Relaxed structures: HfTaNi6

In HfTaNi6, every Ta atom was replaced by Ti or Mo. Each began in the structure of HfTaNi6, and the atoms and the lattice relaxed within its symmetry.

HfTaNi6 (P-6m2), relaxed in AM05 (VASP):
{"group": "P-6m2", "cell": {"a": 5.127, "c": 4.243}, "sites": [["Hf", "1a", 0, 0, 0], ["Ni", "3j", 0.5046, 0.0091, 0], ["Ni", "3k", 0.3495, 0.1748, 0.5], ["Ta", "1d", "1/3", "2/3", 0.5]]}

HfTaNi6 (P-6m2), relaxed in MS1 (VASP):
{"group": "P-6m2", "cell": {"a": 5.125, "c": 4.249}, "sites": [["Hf", "1a", 0, 0, 0], ["Ni", "3j", 0.5048, 0.0095, 0], ["Ni", "3k", 0.3497, 0.1749, 0.5], ["Ta", "1d", "1/3", "2/3", 0.5]]}

HfTiNi6 (P-6m2), relaxed in AM05 (VASP):
{"group": "P-6m2", "cell": {"a": 5.115, "c": 4.169}, "sites": [["Hf", "1a", 0, 0, 0], ["Ni", "3j", 0.5049, 0.0097, 0], ["Ni", "3k", 0.3519, 0.176, 0.5], ["Ti", "1d", "1/3", "2/3", 0.5]]}

HfTiNi6 (P-6m2), relaxed in r2SCAN+rVV10 (our DFT code):
{"group": "P-6m2", "cell": {"a": 5.13, "c": 4.173}, "sites": [["Hf", "1a", 0, 0, 0], ["Ni", "3j", 0.5052, 0.0104, 0], ["Ni", "3k", 0.3531, 0.1765, 0.5], ["Ti", "1d", "1/3", "2/3", 0.5]]}

HfTiNi6 (P-6m2), relaxed in HSE06 (our DFT code):
{"group": "P-6m2", "cell": {"a": 5.133, "c": 4.201}, "sites": [["Hf", "1a", 0, 0, 0], ["Ni", "3j", 0.5043, 0.0086, 0], ["Ni", "3k", 0.3515, 0.1758, 0.5], ["Ti", "1d", "1/3", "2/3", 0.5]]}

HfMoNi6 (P-6m2), relaxed in AM05 (VASP):
{"group": "P-6m2", "cell": {"a": 5.08, "c": 4.241}, "sites": [["Hf", "1a", 0, 0, 0], ["Mo", "1d", "1/3", "2/3", 0.5], ["Ni", "3j", 0.5001, 0.0003, 0], ["Ni", "3k", 0.3503, 0.1752, 0.5]]}

HfMoNi6 (P-6m2), relaxed in MS1 (VASP):
{"group": "P-6m2", "cell": {"a": 5.082, "c": 4.254}, "sites": [["Hf", "1a", 0, 0, 0], ["Mo", "1d", "1/3", "2/3", 0.5], ["Ni", "3j", 0.5004, 0.0008, 0], ["Ni", "3k", 0.3505, 0.1752, 0.5]]}

HfMoNi6 (P-6m2), relaxed in r2SCAN+rVV10 (our DFT code):
{"group": "P-6m2", "cell": {"a": 5.094, "c": 4.248}, "sites": [["Hf", "1a", 0, 0, 0], ["Mo", "1d", "1/3", "2/3", 0.5], ["Ni", "3j", 0.5004, 0.0009, 0], ["Ni", "3k", 0.3517, 0.1758, 0.5]]}
